Relaxed structures: Sc3Au on amorphous HfO2

The learned potential PET-MAD made the oxide and the electrode by melting and quenching. DFT then relaxed the atoms toward forces of 0.1 eV/Å.

A periodic stack of oxide and electrode (Au13Hf42O84Sc40), relaxed in r2SCAN:
179
Lattice="10.5 0 0 0 10.5 0 0 0 25.4" pbc="T T T"
Hf 3.56 6.01 0.021
O 8.64 3.306 0.064
Hf 5.177 0.428 0.183
O 6.905 9.541 0.637
Hf 6.591 7.396 0.754
O 1.044 2.56 0.932
O 2.321 7.422 0.871
O 10.116 8.029 1.014
O 4.281 9.632 1.343
O 5.067 6.263 1.487
O 1.662 10.328 1.528
O 3.076 4.743 1.62
O 0.258 4.943 1.719
O 8.725 0.835 1.871
O 5.825 1.251 2.012
Hf 10.293 9.798 2.018
O 8.185 6.557 2.062
Hf 2.83 8.763 2.351
Hf 10.149 6.669 2.515
Hf 1.678 3.571 2.608
O 6.345 8.154 2.699
Hf 6.962 10.076 2.682
O 2.726 1.934 3.204
Hf 4.19 5.526 3.189
O 0.868 8.208 3.171
O 8.742 8.873 3.436
O 7.626 3.519 3.509
Hf 4.658 1.643 3.607
O 4.949 3.623 3.615
O 3.504 7.396 3.748
O 10.458 0.313 3.842
Hf 8.947 2.172 3.827
O 0.324 2.88 3.978
Hf 7.494 7.071 3.959
O 5.434 10.247 4.045
O 2.398 4.852 4.115
O 2.653 9.989 4.155
O 5.946 5.865 4.337
O 7.852 0.574 4.482
O 9.374 6.205 4.491
Hf 1.625 1.085 4.905
Hf 6.443 3.81 5.165
Hf 9.417 9.71 5.262
O 5.649 1.895 5.457
Hf 2.511 8.422 5.489
O 6.963 8.117 5.604
O 2.877 2.43 5.84
O 8.571 3.041 5.811
Hf 6.184 10.148 5.913
O 0.524 8.773 6.018
Hf 2.689 4.465 6.107
O 4.724 4.607 6.176
Hf 9.403 4.957 6.187
O 4.535 8.62 6.178
O 10.465 0.853 6.294
O 2.947 6.541 6.418
Hf 5.342 6.695 6.408
O 7.28 5.282 6.466
O 0.688 4.23 6.638
O 8.153 10.14 6.881
Sc 4.367 1.901 7.189
Sc 8.817 1.694 7.431
Sc 0.902 10.012 7.71
Sc 4.017 9.489 7.998
Sc 7.163 4.821 8.536
Sc 2.488 6.715 8.469
Sc 0.88 3.685 8.669
Sc 7.99 9.249 8.718
Au 5.178 6.838 9.093
Sc 9.871 6.365 9.45
Sc 3.916 4.069 9.662
Sc 6.493 1.727 9.836
Au 3.807 0.981 9.899
Au 9.886 0.545 9.957
Sc 1.773 9.287 10.475
Au 7.522 6.934 10.594
Sc 5.469 9.316 10.621
Sc 9.181 3.03 11.041
Sc 1.86 1.929 11.457
Sc 1.288 5.294 11.533
Sc 3.774 6.909 11.563
Sc 9.335 8.779 11.57
Sc 6.159 4.705 11.698
Au 7.522 0.238 12.205
Sc 5.13 1.65 12.775
Sc 8.94 5.732 12.793
Au 1.08 7.838 12.934
Sc 6.551 7.993 13.014
Sc 3.269 9.727 13.029
Sc 10.246 0.602 13.419
Au 0.349 3.382 13.372
Au 7.526 2.957 13.478
Sc 3.538 4.166 13.552
Sc 3.957 7.107 14.63
Sc 9.211 8.255 14.705
Sc 2.431 1.589 14.797
Sc 0.97 5.684 14.808
Sc 6.512 5.215 14.907
Sc 7.189 0.116 14.982
Au 4.338 10.266 15.585
Sc 9.23 3.253 15.69
Sc 1.636 8.885 15.704
Au 6.486 7.894 15.838
Au 10.121 0.186 16.195
Sc 5.284 2.502 16.203
Au 8.931 6.048 16.216
Au 1.332 3.376 16.532
Sc 3.502 5.016 16.816
Sc 4.433 8.357 17.707
Sc 0.775 6.556 17.765
Sc 8.739 8.713 17.793
Sc 1.824 0.67 17.895
O 5.73 2.053 18.146
Sc 6.696 5.823 18.129
O 8.096 0.022 18.681
Hf 4.177 3.037 19.053
O 2.908 4.712 19.098
O 7.569 7.557 19.084
O 0.076 5.35 19.205
O 5.084 6.76 19.16
Hf 6.271 0.563 19.32
Hf 0.927 3.577 19.271
O 5.261 9.341 19.289
O 2.436 2.071 19.511
Hf 9.779 0.585 19.597
O 7.818 5.01 19.769
O 1.321 10.417 19.895
Hf 9.176 6.581 20.017
O 9.778 2.588 20.055
O 5.238 4.239 20.277
O 9.646 8.897 20.298
O 4.648 1.219 20.573
Hf 3.863 5.862 20.587
Hf 6.236 8.072 20.563
O 7.135 1.822 20.666
Hf 1.191 8.505 20.702
O 2.105 6.693 21.008
Hf 2.825 0.762 21.127
Hf 6.986 3.776 21.101
O 6.92 9.866 21.306
O 1.063 3.774 21.415
O 2.986 9.329 21.566
O 9.88 0.612 21.688
O 10.203 6.422 21.756
O 4.811 7.356 21.79
O 7.88 7.459 21.755
Hf 10.059 2.58 22.187
O 3.38 4.71 22.21
Hf 8.976 9.27 22.311
Hf 6.57 1.008 22.596
O 7.187 5.018 22.648
Hf 1.36 5.459 22.619
O 0.501 8.809 22.602
O 5.53 2.852 22.745
O 2.443 1.689 22.83
O 8.06 2.659 22.772
O 9.908 4.388 23.251
Hf 8.75 6.265 23.335
Hf 3.868 8.55 23.324
O 8.111 0.12 23.568
Hf 3.688 3.227 23.587
O 5.106 10.27 23.561
O 2.514 6.997 23.714
O 9.067 8.124 23.994
O 0.023 2.011 24.148
Hf 6.862 3.901 24.348
O 2.076 4.352 24.391
O 2.35 9.589 24.37
O 0.178 6.179 24.479
Hf 0.712 8.168 24.648
O 4.972 7.511 24.72
O 6.658 1.754 24.814
O 4.907 4.404 24.77
O 7.475 5.866 24.969
Hf 1.657 0.9 25.088
Hf 8.716 1.241 25.178
O 3.605 1.694 25.179
Hf 0.075 4.047 25.227
O 10.286 10.316 25.326

A periodic stack of oxide and electrode (Au13Hf42O84Sc40), relaxed in r2SCAN:
179
Lattice="10.5 0 0 0 10.5 0 0 0 25.308" pbc="T T T"
Hf 5.24 3.376 0.028
O 6.48 9.151 0.076
Hf 7.323 0.475 0.225
O 4.536 1.335 0.176
O 0.62 1.277 0.291
O 9.175 8.215 0.266
O 6.978 2.397 0.662
Hf 2.393 7.597 0.825
O 0.862 6.06 0.859
O 3.724 9.251 0.932
O 8.849 0.133 1.471
O 9.358 3.75 1.577
O 5.969 4.58 1.603
O 3.935 3.29 1.674
O 6.906 7.151 1.697
O 4.048 6.837 1.753
Hf 5.406 8.528 1.783
O 2.486 0.791 2.015
O 6.147 0.041 2.14
Hf 10.3 1.803 2.096
O 1.35 8.69 2.129
Hf 4.437 1.342 2.232
Hf 9.806 8.878 2.231
Hf 7.485 3.515 2.503
Hf 10.494 5.204 2.607
O 9.352 6.902 2.624
Hf 4.221 5.029 2.755
O 0.141 0.205 3.249
O 0.722 3.213 3.239
O 2.177 5.394 3.191
O 8.529 1.95 3.302
O 5.929 2.215 3.531
O 8.227 4.926 3.688
Hf 7.488 6.856 3.7
O 8.357 9.08 3.712
O 5.822 8.467 3.818
Hf 1.956 9.928 3.764
Hf 7.375 0.437 3.899
O 3.956 0.223 3.97
O 5.647 5.741 4.071
O 0.42 8.289 4.313
O 3.911 3.745 4.417
O 0.263 5.522 4.748
O 3.056 8.424 4.698
Hf 1.799 3.949 4.826
Hf 4.338 1.836 5.294
O 2.202 2.049 5.423
Hf 1.682 7.034 5.394
O 6.108 0.476 5.504
O 8.401 7.133 5.517
Hf 4.9 9.131 5.536
O 8.814 0.502 5.607
Hf 9.518 8.951 5.644
O 1.026 10.224 5.76
Hf 4.956 5.086 5.941
O 2.852 5.433 5.956
Hf 0.117 1.483 6.236
O 0.254 3.555 6.354
Hf 9.363 5.379 6.353
O 5.039 7.207 6.454
O 3.811 0.233 6.643
O 7.074 5.188 6.573
O 5.122 3.088 6.755
Sc 7.402 0.181 7.242
O 2.246 7.859 7.247
Sc 7.064 7.391 7.33
Sc 2.065 9.933 7.614
Sc 4.498 1.502 8.237
Sc 6.559 4.012 8.183
Sc 3.919 6.969 8.244
Sc 0.676 7.075 8.346
Au 9.415 8.988 8.423
Sc 0.832 3.824 8.465
Sc 10.156 0.795 9.45
Au 8.767 3.107 9.448
Sc 8.923 5.84 9.794
Au 6.109 6.583 9.907
Sc 3.969 4.282 9.998
Sc 6.774 1.352 10.2
Sc 4.706 9.506 10.169
Sc 2.454 1.541 10.501
Au 1.636 5.66 10.544
Sc 7.886 8.753 10.612
Sc 1.157 9.038 11.055
Sc 6.682 4.209 11.619
Sc 10.459 3.566 11.709
Sc 4.029 6.902 11.751
Au 7.608 6.708 12.447
Sc 4.786 1.533 12.599
Au 3.446 9.618 12.573
Sc 8.724 0.991 12.687
Sc 0.043 6.593 12.661
Sc 2.927 4.166 12.9
Au 9.316 8.976 13.297
Sc 6.288 9.19 13.325
Sc 1.596 1.038 13.44
Au 8.473 4.359 13.823
Sc 5.585 5.373 14.497
Sc 2.732 7.923 14.524
Sc 6.802 2.292 14.858
Sc 0.623 4.601 14.893
Au 9.878 1.96 15.021
Au 4.048 2.856 14.993
Sc 8.418 6.992 15.193
Au 5.38 7.938 15.639
Sc 0.07 9.756 15.628
Sc 4.052 0.202 15.845
Au 3.208 5.541 16.075
Au 0.666 7.078 16.188
Sc 7.379 9.932 16.364
Sc 1.8 2.382 16.501
Sc 8.543 3.94 16.665
Sc 5.162 3.748 17.425
Sc 3.191 8.172 17.579
Sc 6.229 6.585 17.863
O 3.968 10.13 18.039
O 6.915 0.062 18.23
Sc 1.192 5.099 18.189
Sc 9.267 7.559 18.186
O 1.756 2.948 18.494
O 9.176 3.031 18.493
Hf 7.422 1.921 18.881
O 5.216 2.328 18.9
Hf 3.23 1.207 19.034
O 4.722 7.811 19.088
O 5.095 4.946 19.309
O 7.536 6.711 19.414
Hf 8.619 4.916 19.472
O 2.168 6.204 19.635
Hf 5.574 9.766 19.561
O 1.321 0.595 19.688
Hf 0.25 2.451 19.814
O 0.13 4.478 20.006
O 9.58 8.16 20.167
O 9.2 1.136 20.35
Hf 4.003 6.347 20.281
O 7.423 3.545 20.513
O 6.438 1.005 20.629
Hf 5.267 3.305 20.761
Hf 0.022 9.897 20.753
O 3.449 2.402 20.947
Hf 0.431 6.485 20.881
O 1.508 8.407 20.997
Hf 7.751 7.679 21.249
O 6.051 8.885 21.39
O 8.909 5.831 21.486
O 3.987 4.735 21.663
O 0.796 2.487 21.762
O 8.682 9.681 21.897
O 6.32 6.013 21.967
Hf 7.738 1.174 22.14
O 3.886 7.39 22.09
O 1.399 5.269 22.302
Hf 2.466 3.401 22.522
O 6.17 3.016 22.631
Hf 7.68 4.508 22.726
O 0.577 10.246 22.687
O 8.832 2.778 22.87
Hf 2.207 8.426 22.912
O 0.172 7.468 23.003
Hf 4.629 5.842 23.342
O 7.789 7.988 23.371
Hf 5.535 9.105 23.386
O 6.492 0.371 23.52
O 3.657 9.731 23.535
O 2.302 1.712 23.717
Hf 0.128 1.86 23.671
Hf 9.611 9.076 23.777
O 8.947 0.541 24.14
O 3.778 4.154 24.145
O 0.715 3.715 24.182
Hf 0.461 5.646 24.177
O 8.88 5.56 24.242
O 2.579 6.786 24.235
O 6.38 4.988 24.36
O 5.425 7.318 24.432
O 1.434 9.1 24.806
Hf 7.456 6.893 25.053
Hf 2.576 0.378 25.224

A periodic stack of oxide and electrode (Au13Hf42O84Sc40), relaxed in r2SCAN:
179
Lattice="10.5 0 0 0 10.5 0 0 0 24.9919" pbc="T T T"
O 1.274 1.211 0.152
Hf 1.158 5.06 0.499
O 7.64 3.168 0.559
Hf 6.314 9.749 0.626
O 9.816 5.974 0.719
O 10.335 3.451 0.865
O 7.286 5.891 0.936
O 4.393 3.147 1.14
O 4.66 0.517 1.291
Hf 6.157 2.069 1.389
O 7.792 8.332 1.4
O 9.981 10.032 1.491
O 1.75 6.891 1.57
O 2.946 9.264 1.622
O 4.474 6.829 1.673
Hf 10.263 1.552 1.79
Hf 8.706 4.524 1.758
O 7.436 0.465 1.923
Hf 0.932 8.773 1.941
O 2.177 4.417 2.25
Hf 6.399 6.981 2.373
O 5.717 8.972 2.49
O 1.484 1.749 2.704
O 8.872 2.783 2.967
Hf 3.536 2.933 3.121
Hf 3.034 6.128 3.063
Hf 8.415 9.56 3.111
O 5.657 2.343 3.295
Hf 4.013 9.573 3.318
O 9.781 5.279 3.396
O 10.093 8.241 3.433
O 6.992 5.27 3.524
O 9.849 0.598 3.722
O 4.315 4.76 3.724
O 1.796 9.442 3.771
O 7.53 7.808 3.981
O 3.524 0.948 4.082
O 3.808 7.729 4.151
O 1.558 6.224 4.514
Hf 1.356 0.918 4.593
O 7.49 0.271 4.746
Hf 8.496 6.144 4.7
O 2.2 3.078 4.775
Hf 8.662 2.038 4.856
Hf 0.668 4.409 5.012
Hf 5.408 1.326 5.122
Hf 5.703 4.537 5.222
Hf 0.796 8.146 5.215
O 5.056 9.697 5.342
O 9.213 4.196 5.576
O 0.03 2.091 5.671
O 6.863 2.821 5.662
O 9.693 7.216 5.982
O 0.59 10.022 5.964
O 4.774 6.068 6.2
Hf 4.201 7.969 6.236
O 7.354 5.771 6.423
Hf 3.232 3.269 6.683
O 2.24 7.946 6.66
Sc 6.882 9.877 6.657
O 1.487 4.548 6.817
O 4.363 1.574 6.875
Sc 10.49 0.813 7.407
Sc 8.399 4.279 7.521
Sc 8.459 7.353 7.635
Sc 6.253 2.233 7.781
Sc 5.638 5.639 8.105
Sc 3.535 0.569 8.458
Sc 1.844 8.286 8.675
Sc 1.177 4.605 8.816
Au 4.738 8.425 8.825
Au 3.705 3.711 9.427
Au 9.538 2.946 9.526
Au 9.726 8.794 9.456
Sc 8.27 0.517 9.654
Au 5.664 0.494 10.074
Sc 1.047 1.195 10.278
Sc 9.185 5.781 10.358
Sc 6.592 3.519 10.524
Sc 6.771 8.012 10.598
Sc 3.913 6.22 10.689
Au 1.194 6.883 11.094
Sc 3.306 9.326 11.355
Sc 3.832 1.938 11.558
Sc 9.218 2.709 12.171
Sc 9.716 8.896 12.178
Sc 1.577 4.311 12.256
Sc 6.282 0.133 12.699
Sc 6.811 5.71 12.696
Au 4.443 4.354 12.87
Sc 1.226 0.721 13.361
Au 7.479 8.264 13.547
Sc 9.524 5.774 13.599
Sc 4.746 7.351 13.624
Sc 1.593 7.607 13.808
Sc 6.707 2.967 13.89
Au 3.523 9.796 14.108
Sc 3.8 2.041 14.731
Au 2.209 5.016 14.918
Sc 8.784 0.473 14.985
Sc 0.011 3.142 14.966
Au 9.889 8.378 15.32
Sc 5.988 9.729 15.646
Au 8.149 4.27 15.837
Sc 4.818 4.898 15.786
Sc 7.506 6.877 16.064
Sc 3.322 7.896 16.4
Sc 1.171 10.273 16.416
Sc 0.226 5.869 16.516
Sc 6.37 2.143 16.707
Au 3.978 0.383 17.092
Sc 2.002 2.837 17.07
Sc 9.381 2.578 18.006
O 7.181 6.652 18.052
Sc 8.951 9.856 18.061
O 0.549 9.869 18.417
O 0.535 6.19 18.481
O 2.805 7.849 18.467
O 6.915 2.596 18.745
O 2.92 3.896 18.654
Hf 7.272 4.723 18.685
O 0.79 2.406 18.927
Hf 4.015 6.085 18.937
Hf 4.45 2.642 19.087
O 7.089 9.774 19.07
O 9.22 4.226 19.418
Hf 1.017 4.458 19.388
O 9.252 8.183 19.366
Hf 3.804 9.414 19.408
O 9.131 0.991 19.507
Hf 0.784 7.941 19.451
O 5.317 4.62 19.736
O 3 1.177 19.84
O 5.091 7.692 19.752
Hf 7.289 7.826 19.769
Hf 0.749 0.683 20.076
Hf 7.028 1.031 20.056
O 2.508 5.817 20.218
O 2.004 9.42 20.466
O 7.451 5.867 20.552
O 5.22 2.004 20.888
O 4.656 9.879 21.316
O 0.573 4.552 21.381
O 0.713 7.239 21.372
O 7.444 3.522 21.616
Hf 9.032 4.787 21.584
O 7.238 8.74 21.574
O 10.294 9.985 21.692
Hf 3.515 1.023 21.802
O 1.383 1.719 21.813
Hf 5.796 4.758 21.793
O 7.539 0.934 21.994
O 3.782 4.444 22.22
Hf 2.112 5.669 22.278
O 5.671 6.512 22.634
Hf 5.408 8.408 22.602
O 3.174 7.533 22.806
Hf 1.129 8.637 22.779
Hf 8.612 9.877 22.798
O 8.491 5.988 23.044
O 2.543 10.169 22.993
O 9.424 3.407 23.101
Hf 0.478 2.209 23.528
Hf 7.616 2.43 23.48
O 5.871 3.682 23.581
O 3.708 1.732 23.73
O 9.748 8.48 23.771
O 9.254 1.019 23.949
O 1.721 3.814 23.89
O 1.195 6.502 23.907
O 7.091 8.739 23.981
Hf 3.967 3.679 24.215
O 6.502 0.988 24.53
O 4.603 8.956 24.497
Hf 8.501 7.092 24.626
O 3.29 5.457 24.835
O 1.625 8.886 24.819
Hf 2.978 0.124 24.939
Hf 3.175 7.447 24.989

A periodic stack of oxide and electrode (Au13Hf42O84Sc40), relaxed in r2SCAN:
179
Lattice="10.5 0 0 0 10.5 0 0 0 25.5577" pbc="T T T"
Hf 5.785 4.917 0.121
O 9.107 8.98 0.099
O 4.742 0.873 0.151
O 9.482 0.932 0.198
Hf 3.199 2.282 0.304
Hf 3.587 7.618 0.454
Hf 7.5 7.657 0.592
O 1.244 1.856 0.666
O 7.188 0.405 1.03
O 9.385 6.621 1.137
O 5.529 8.34 1.087
O 9.158 3.474 1.175
O 1.841 6.774 1.254
O 4.317 5.986 1.477
O 3.24 9.298 1.555
O 6.986 5.908 1.696
O 0.667 9.942 1.747
Hf 7.44 2.459 1.82
O 2.898 3.606 1.844
Hf 5.244 10.267 1.774
O 5.681 3.675 1.925
Hf 9.107 10.086 1.938
O 3.528 1.23 2.352
Hf 9.204 5.14 2.499
O 7.762 8.648 2.474
Hf 2.478 5.399 2.715
O 8.76 1.219 3.023
Hf 2.16 10.441 2.989
O 0.471 4.398 3.121
O 6.035 1.477 3.2
Hf 5.536 5.591 3.201
Hf 4.274 2.971 3.401
O 7.89 3.824 3.399
O 4.95 9.677 3.727
O 9.821 9.319 3.855
O 0.921 1.239 4.088
O 8.815 6.322 4.093
O 3.718 6.422 4.106
O 1.245 6.674 4.176
Hf 7.934 8.068 4.412
O 2.697 4.024 4.537
O 6.109 7.257 4.487
O 2.419 9.17 4.548
O 5.635 4.144 4.653
Hf 0.797 3.171 4.762
Hf 9.411 0.651 4.949
Hf 4.334 8.184 5
Hf 5.787 0.541 5.082
Hf 0.628 8.302 5.083
O 7.672 10.085 5.126
O 4.168 1.744 5.169
O 9.384 2.65 5.34
Hf 7.471 3.657 5.405
Hf 2.417 5.79 5.801
O 6.885 1.926 6.247
O 0.537 4.739 6.168
O 9.099 7.945 6.176
O 5.164 9.512 6.303
O 0.054 10.13 6.36
O 7.904 5.039 6.738
O 3.807 7.125 6.746
O 1.125 7.273 6.718
Sc 3.644 2.724 6.866
Hf 9.664 6.104 6.923
Sc 1.146 0.678 7.758
Sc 9.055 9.108 7.962
Sc 1.13 3.999 8.088
Sc 4.783 8.989 8.202
Sc 7.153 1.525 8.274
Sc 4.093 5.706 8.324
Sc 1.65 7.579 8.634
Sc 7.266 5.183 8.792
Au 3.691 0.907 9.114
Au 9.771 0.923 9.745
Au 7.046 7.92 9.678
Sc 4.87 3.19 10.037
Sc 10.009 6.126 9.995
Au 2.325 5.314 10.367
Sc 1.587 2.566 10.642
Sc 1.852 9.999 10.778
Sc 5.981 10.475 10.799
Sc 8.293 2.926 10.923
Sc 4.777 6.829 11.124
Sc 9.049 9.202 11.246
Au 10.493 4.354 12.319
Sc 8.204 6.156 12.297
Sc 1.5 7.346 12.381
Au 5.962 2.953 12.518
Sc 3.676 1.323 12.65
Au 3.835 9.018 12.662
Sc 10.335 1.323 12.825
Sc 3.026 4.427 12.882
Sc 6.372 8.396 13.36
Au 5.821 5.593 13.609
Sc 7.114 0.825 13.79
Au 1.408 9.903 14.04
Sc 8.31 3.604 14.335
Sc 9.488 8.623 14.481
Sc 0.573 5.36 14.775
Sc 3.626 6.81 14.892
Sc 1.786 2.29 15.102
Sc 4.91 3.384 15.175
Sc 4.011 10.155 15.366
Sc 7.342 6.657 15.81
Au 6.829 9.45 15.973
Sc 9.475 0.994 16.134
Au 6.915 2.051 16.418
Au 9.979 6.74 16.84
Sc 1.237 9.089 16.855
Au 2.614 1.288 17.378
Sc 9.568 4.06 17.462
Sc 4.939 8.07 17.608
Sc 2.367 4.514 17.661
O 9.53 1.992 17.944
Sc 8.717 9.038 18.022
Sc 5.33 0.723 18.22
Sc 5.882 4.266 18.265
O 0.585 9.162 18.871
O 7.969 4.202 19.044
Hf 0.328 0.761 19.061
O 3.918 4.191 19.108
O 3.877 7.87 19.335
Hf 7.945 2.164 19.373
O 5.881 2.488 19.476
O 6.09 9.55 19.525
O 1.95 5.764 19.584
Hf 0.385 7.256 19.605
O 5.888 5.81 19.685
O 8.777 0.145 19.867
O 3.97 0.702 19.926
O 8.729 7.853 19.92
Hf 3.918 6.005 20.234
O 9.946 2.576 20.336
Hf 0.834 4.044 20.318
Hf 7.803 5.895 20.411
Hf 4.169 2.659 20.603
Hf 4.3 9.369 20.619
O 9.907 5.623 20.664
O 2.17 2.688 21.013
Hf 7.542 9.215 20.998
O 0.752 0.502 21.148
O 1.262 7.834 21.296
O 7.607 1.98 21.428
O 6.989 7.352 21.706
O 4.11 4.517 21.757
O 4.019 7.334 21.902
Hf 9.476 1.209 21.974
O 7.879 4.833 22.119
O 5.682 9.508 22.137
O 1.313 4.907 22.234
O 3.024 9.913 22.231
Hf 2.061 1.288 22.54
O 4.161 1.735 22.488
O 8.575 9.958 22.569
Hf 9.878 5.243 22.82
Hf 2.299 8.061 22.904
O 9.492 3.21 23.228
Hf 7.379 2.857 23.278
Hf 5.781 7.483 23.359
Hf 3.05 4.703 23.495
O 0.281 0.994 23.624
O 9.889 7.03 23.56
Hf 4.681 0.122 23.741
O 6.441 1.109 23.791
O 1.989 3.013 24.052
O 2.244 6.449 24.224
O 4.112 8.605 24.232
O 4.652 6.025 24.278
Hf 8.004 0.029 24.515
O 2.689 0.561 24.484
O 6.753 8.896 24.473
O 7.013 6.342 24.68
O 1.327 8.678 24.654
O 4.259 3.705 24.915
O 0.098 4.894 24.864
Hf 10.339 2.888 25.149
O 7.063 3.374 25.238
Hf 0.329 6.889 25.318
Hf 0.873 10.498 25.335

A periodic stack of oxide and electrode (Au13Hf42O84Sc40), relaxed in r2SCAN:
179
Lattice="10.5 0 0 0 10.5 0 0 0 25.3613" pbc="T T T"
Hf 6.056 4.282 0.041
Hf 1.186 1.475 0.115
O 7.896 5.516 0.248
Hf 7.752 1.331 0.582
O 9.73 2.119 0.559
Hf 0.107 8.618 0.632
O 5.699 2.522 0.975
O 1.32 10.158 1.034
O 6.337 0.067 1.409
O 9.029 10.004 1.449
O 1.637 7.587 1.487
O 9.946 4.677 1.555
O 2.365 5.107 1.7
O 3.99 9.649 1.676
O 7.111 7.56 1.797
O 1.287 2.298 2.117
O 6.267 4.809 2.096
O 7.876 2.542 2.207
O 9.687 7.271 2.174
Hf 8.11 5.702 2.389
Hf 9.797 2.919 2.657
Hf 0.896 5.952 2.679
Hf 2.39 9.024 2.75
Hf 8.361 8.786 2.849
O 4.141 1.55 3.015
Hf 5.818 2.979 3.046
Hf 5.327 10.339 3.2
Hf 2.549 2.716 3.627
O 1.322 10.306 3.712
O 9.024 4.546 3.776
O 1.211 4.328 3.984
O 1.533 7.393 3.993
O 6.828 9.233 4.084
O 6.425 1.33 4.16
O 4.236 3.813 4.175
O 3.954 9.125 4.227
O 9.303 1.748 4.251
O 7.958 6.804 4.303
O 9.606 8.93 4.512
O 6.768 3.839 4.88
Hf 0.09 0.454 5.08
O 1.45 2.062 5.17
Hf 8.167 5.161 5.719
Hf 0.486 7.766 5.723
Hf 7.615 1.916 5.758
Hf 7.79 8.292 5.778
O 10.332 5.834 5.888
Hf 4.248 8.207 6.027
Hf 0.737 3.933 6.06
Hf 5.019 4.139 6.129
O 8.537 0.141 6.19
O 9.196 3.326 6.376
O 4.508 6.207 6.456
O 2.721 4.154 6.634
O 2.301 7.696 6.598
O 0.724 9.751 6.556
O 5.751 2.274 6.691
O 6.076 8.586 6.829
O 9.379 8.087 7.079
Sc 2.817 6.029 7.779
Sc 6.132 6.467 7.823
Sc 2.256 9.483 7.905
Sc 9.474 10.067 7.962
Sc 2.621 3.075 8.478
Sc 9.547 3.108 8.551
Sc 9.285 6.676 8.601
Sc 5.677 2.145 8.688
Sc 5.947 9.364 8.824
Au 7.261 4.412 9.02
Au 3.797 0.276 9.738
Sc 0.783 1.041 9.94
Au 8.361 8.874 10.225
Sc 4.787 4.653 10.348
Sc 3.71 7.81 10.299
Sc 7.985 1.006 10.576
Sc 1.35 5.058 10.635
Sc 0.686 8.616 10.617
Sc 6.722 7.032 11.267
Sc 3.17 2.225 11.416
Sc 8.195 4.09 11.544
Au 9.697 6.566 11.616
Sc 5.438 10.085 12.169
Sc 10.242 1.92 12.62
Au 1.527 10.389 12.606
Au 4.198 7.673 12.915
Sc 9.025 9.082 13.032
Au 0.708 4.395 13.277
Au 6.333 5.281 13.301
Sc 3.573 5.035 13.411
Sc 5.743 2.618 13.59
Sc 1.27 7.351 13.601
Au 7.997 0.979 13.758
Sc 2.496 2.254 14.171
Sc 8.971 5.831 14.151
Sc 3.203 9.575 14.744
Sc 6.169 7.899 14.933
Au 5.632 0.087 15.157
Sc 0.521 0.202 15.324
Sc 9.071 2.835 15.504
Au 3.38 6.891 15.658
Sc 1.325 4.727 15.919
Au 4.147 3.898 15.976
Au 9.058 7.613 16.044
Sc 6.674 5.061 16.153
Sc 8.275 10.153 16.43
Sc 1.136 7.931 16.945
Sc 6.125 1.956 16.969
Sc 2.972 1.733 17.077
Sc 4.526 9.151 17.568
Sc 9.347 5.539 18.051
O 7.181 5.613 18.116
Sc 3.812 5.54 18.195
Sc 10.285 2.402 18.349
Hf 7.083 7.738 18.262
O 8.451 9.395 18.482
O 4.769 7.255 18.629
O 1.79 2.089 18.754
O 0.892 8.616 18.898
O 6.464 1.833 19.099
O 9.116 3.827 19.245
Hf 6.782 3.917 19.165
Hf 1.708 10.448 19.187
O 6.046 9.483 19.339
O 4.827 4.117 19.608
O 3.588 9.627 19.643
Hf 7.979 0.461 19.74
O 10.198 0.633 19.7
Hf 9.655 8.247 19.846
O 2.575 5.294 19.873
Hf 4.905 0.718 20.011
O 9.586 6.229 20.144
Hf 2.989 3.171 20.201
O 6.689 6.998 20.458
Hf 4.788 8.02 20.465
O 0.784 3.125 20.922
O 8.674 1.884 21.115
O 8.397 9.466 21.117
O 1.706 0.31 21.242
O 7.457 4.2 21.168
Hf 9.651 4.457 21.192
O 6.566 0.795 21.475
O 4.033 1.87 21.476
Hf 0.055 1.496 21.757
Hf 2.525 5.891 21.77
O 2.942 8.016 21.75
O 0.147 8.379 21.773
O 4.717 6.391 21.891
Hf 6.726 5.884 22.126
O 5.327 9.051 22.118
O 0.608 5.672 22.159
O 3.019 4.023 22.267
Hf 1.717 9.418 22.737
Hf 7.142 9.687 22.685
Hf 7.428 2.343 22.753
O 7.641 7.626 22.932
O 9.547 3.016 22.986
O 8.7 5.375 23.021
O 5.897 3.778 23.131
Hf 9.914 7.108 23.216
Hf 4.138 2.707 23.386
Hf 4.397 7.763 23.523
O 0.721 0.65 23.595
O 8.056 0.612 23.852
O 5.588 1.245 23.895
O 2.89 6.484 23.876
O 3.369 9.452 24.063
O 0.844 8.354 24.175
O 5.753 6.28 24.293
O 5.888 8.956 24.613
O 1.118 3.455 24.747
O 7.67 3.106 24.765
Hf 9.584 4.173 24.766
O 0.224 5.896 24.753
O 8.994 8.124 24.85
O 3.17 1.527 24.883
O 4.027 4.151 24.922
Hf 2.214 5.077 25.129
Hf 7.185 7.45 25.171
Hf 4.618 0.096 25.291
